Relaxed structures: Fm-3m Na2O(110) on I41/amd BaCu2O2(001)

3 cells of Na2O(110) on 2 of BaCu2O2(001), with [001] along [100]; the film is strained by +4.2% and −1.7% in the plane and +0.1% along its normal. The learned potential PET-MAD placed the film on the substrate, for up to three pairs of terminations. DFT then relaxed up to 6 Å on each side of the interface, with the rest of the substrate held and the rest of the film rigid, and the same atoms of each slab alone.

The interface (16 Ba, 32 Cu, 60 Na and 62 O atoms), relaxed in r2SCAN+rVV10:
170
Lattice="5.6927 0 0 0 11.3854 0 0 0 51.2" pbc="T T F"
Ba 2.846 5.625 6.645
Ba 2.846 11.318 6.645
O 5.657 0.018 6.681
Cu 5.679 1.821 6.711
O 5.657 5.711 6.681
Cu 5.679 7.514 6.711
O 2.84 2.892 7.061
O 2.84 8.584 7.061
Cu 1.48 2.893 8.254
Cu 4.196 2.895 8.26
Cu 1.48 8.586 8.254
Cu 4.196 8.588 8.26
Ba 5.687 0.007 9.285
O 5.687 2.953 9.322
Ba 5.687 5.7 9.285
O 5.687 8.646 9.322
O 2.843 0.006 9.363
O 2.843 5.698 9.363
Cu 2.845 1.444 10.521
Cu 2.845 4.246 10.509
Cu 2.845 7.136 10.521
Cu 2.845 9.939 10.509
O 2.846 2.846 11.721
O 2.846 8.539 11.721
Ba 0 2.846 11.825
Ba 0 8.539 11.825
O 0 0 11.929
O 0 5.693 11.929
Cu 1.423 0 13.078
Cu 4.269 0 13.078
Cu 1.423 5.693 13.078
Cu 4.269 5.693 13.078
O 2.846 0 14.228
O 2.846 5.693 14.228
Ba 2.846 2.846 14.332
Ba 2.846 8.539 14.332
O 0 2.846 14.435
O 0 8.539 14.435
Cu 0 1.423 15.585
Cu 0 4.269 15.585
Cu 0 7.116 15.585
Cu 0 9.962 15.585
O 0 0 16.735
O 0 5.693 16.735
Ba 2.846 0 16.838
Ba 2.846 5.693 16.838
O 2.846 2.846 16.942
O 2.846 8.539 16.942
Cu 1.423 2.846 18.092
Cu 4.269 2.846 18.092
Cu 1.423 8.539 18.092
Cu 4.269 8.539 18.092
O 0 2.846 19.242
O 0 8.539 19.242
Ba 0 0 19.345
Ba 0 5.693 19.345
O 2.846 0 19.449
O 2.846 5.693 19.449
Cu 2.825 1.43 20.587
Cu 2.858 7.088 20.635
Cu 2.849 9.954 20.564
Cu 2.836 4.298 20.656
O 2.853 8.562 21.73
O 2.808 2.824 21.764
O 0.057 5.707 21.815
Ba 5.644 2.776 21.865
Ba 0.014 8.591 21.874
O 5.642 11.374 22.221
Cu 4.142 5.704 22.677
Cu 1.552 5.718 22.86
Cu 4.22 0.001 23.386
Cu 1.362 11.373 23.397
O 2.938 5.707 24.089
Ba 2.875 8.43 24.246
Ba 2.736 3.043 24.346
O 0.049 3.335 24.281
O 0.353 7.902 24.313
O 2.791 11.338 24.545
Na 5.29 5.53 25.149
Cu 5.497 2.244 25.675
Cu 5.659 8.824 25.78
Na 3.912 11.279 26.628
Na 1.533 6.855 27.033
Na 1.051 11.243 26.994
O 5.295 1.562 27.3
O 5.164 9.523 27.325
O 5.471 5.614 27.394
Na 0.733 3.66 27.579
Na 4.388 7.437 27.821
Na 3.656 1.784 28.892
Na 3.843 5.099 28.914
O 2.461 7.417 29.042
Na 1 9.279 29.021
O 2.301 11.225 29.014
Na 3.758 9.536 29.117
Na 0.869 1.605 29.218
O 2.208 3.556 29.276
Na 1.024 5.57 29.351
Na 3.757 7.34 30.981
O 5.168 9.289 31.007
Na 3.702 11.27 31.032
O 5.132 1.682 31.074
Na 0.828 3.563 31.118
Na 3.678 3.561 31.093
O 5.164 5.486 31.08
Na 0.897 7.45 31.094
Na 0.862 11.152 31.053
Na 0.873 1.695 32.998
Na 3.719 1.695 32.998
O 2.296 3.593 32.998
Na 0.873 5.49 32.998
Na 3.719 5.49 32.998
O 2.296 7.388 32.998
Na 0.873 9.285 32.998
Na 3.719 9.285 32.998
O 2.296 11.183 32.998
O 5.143 1.695 34.93
Na 0.873 3.593 34.93
Na 3.719 3.593 34.93
O 5.143 5.49 34.93
Na 0.873 7.388 34.93
Na 3.719 7.388 34.93
O 5.143 9.285 34.93
Na 0.873 11.183 34.93
Na 3.719 11.183 34.93
Na 0.873 1.695 36.863
Na 3.719 1.695 36.863
O 2.296 3.593 36.863
Na 0.873 5.49 36.863
Na 3.719 5.49 36.863
O 2.296 7.388 36.863
Na 0.873 9.285 36.863
Na 3.719 9.285 36.863
O 2.296 11.183 36.863
O 5.143 1.695 38.796
Na 0.873 3.593 38.796
Na 3.719 3.593 38.796
O 5.143 5.49 38.796
Na 0.873 7.388 38.796
Na 3.719 7.388 38.796
O 5.143 9.285 38.796
Na 0.873 11.183 38.796
Na 3.719 11.183 38.796
Na 0.879 1.696 40.714
Na 3.719 1.696 40.714
O 2.297 3.593 40.692
Na 0.879 5.491 40.714
Na 3.719 5.491 40.714
O 2.297 7.388 40.692
Na 0.879 9.286 40.714
Na 3.719 9.286 40.714
O 2.297 11.183 40.692
Na 0.866 3.594 42.63
Na 3.717 3.593 42.63
Na 0.866 7.39 42.63
Na 3.717 7.389 42.63
Na 0.866 11.185 42.63
Na 3.717 11.184 42.63
O 5.142 1.696 42.723
O 5.142 5.491 42.723
O 5.142 9.287 42.723
O 2.294 3.596 44.428
O 2.294 7.391 44.428
O 2.294 11.186 44.428
Na 1 1.699 44.606
Na 3.597 1.695 44.61
Na 1 5.494 44.606
Na 3.597 5.49 44.61
Na 1 9.289 44.606
Na 3.597 9.286 44.61

The strained slab of Fm-3m Na2O(110) alone (60 Na and 30 O atoms), relaxed in r2SCAN+rVV10:
90
Lattice="5.6927 0 0 0 11.3854 0 0 0 30.72" pbc="T T F"
Na 0.75 3.594 6.647
Na 0.75 7.389 6.647
Na 0.75 11.184 6.647
Na 3.845 3.598 6.652
Na 3.845 7.393 6.652
Na 3.845 11.188 6.652
O 5.14 1.699 6.828
O 5.14 5.494 6.828
O 5.14 9.289 6.828
O 2.295 3.595 8.533
O 2.295 7.39 8.533
O 2.295 11.185 8.533
Na 0.87 1.697 8.625
Na 3.717 1.698 8.626
Na 0.87 5.492 8.625
Na 3.717 5.493 8.626
Na 0.87 9.287 8.625
Na 3.717 9.288 8.626
Na 0.867 3.594 10.542
Na 3.72 3.595 10.541
Na 0.867 7.389 10.542
Na 3.72 7.39 10.541
Na 0.867 11.184 10.542
Na 3.72 11.185 10.541
O 5.141 1.696 10.563
O 5.141 5.492 10.563
O 5.141 9.287 10.563
Na 0.87 1.696 12.461
Na 3.716 1.696 12.461
O 2.293 3.594 12.461
Na 0.87 5.491 12.461
Na 3.716 5.491 12.461
O 2.293 7.389 12.461
Na 0.87 9.286 12.461
Na 3.716 9.286 12.461
O 2.293 11.184 12.461
O 5.14 1.696 14.393
Na 0.87 3.594 14.393
Na 3.716 3.594 14.393
O 5.14 5.491 14.393
Na 0.87 7.389 14.393
Na 3.716 7.389 14.393
O 5.14 9.286 14.393
Na 0.87 11.184 14.393
Na 3.716 11.184 14.393
Na 0.87 1.696 16.326
Na 3.716 1.696 16.326
O 2.293 3.594 16.326
Na 0.87 5.491 16.326
Na 3.716 5.491 16.326
O 2.293 7.389 16.326
Na 0.87 9.286 16.326
Na 3.716 9.286 16.326
O 2.293 11.184 16.326
O 5.14 1.696 18.259
Na 0.87 3.594 18.259
Na 3.716 3.594 18.259
O 5.14 5.491 18.259
Na 0.87 7.389 18.259
Na 3.716 7.389 18.259
O 5.14 9.286 18.259
Na 0.87 11.184 18.259
Na 3.716 11.184 18.259
Na 0.876 1.697 20.177
Na 3.716 1.697 20.177
O 2.295 3.594 20.155
Na 0.876 5.492 20.177
Na 3.716 5.492 20.177
O 2.295 7.389 20.155
Na 0.876 9.287 20.177
Na 3.716 9.287 20.177
O 2.295 11.184 20.155
Na 0.863 3.595 22.093
Na 3.714 3.594 22.093
Na 0.863 7.391 22.093
Na 3.714 7.389 22.093
Na 0.863 11.186 22.093
Na 3.714 11.185 22.093
O 5.139 1.697 22.186
O 5.139 5.492 22.186
O 5.139 9.287 22.186
O 2.291 3.597 23.891
O 2.291 7.392 23.891
O 2.291 11.187 23.891
Na 0.997 1.7 24.069
Na 3.594 1.696 24.073
Na 0.997 5.495 24.069
Na 3.594 5.491 24.073
Na 0.997 9.29 24.069
Na 3.594 9.287 24.073
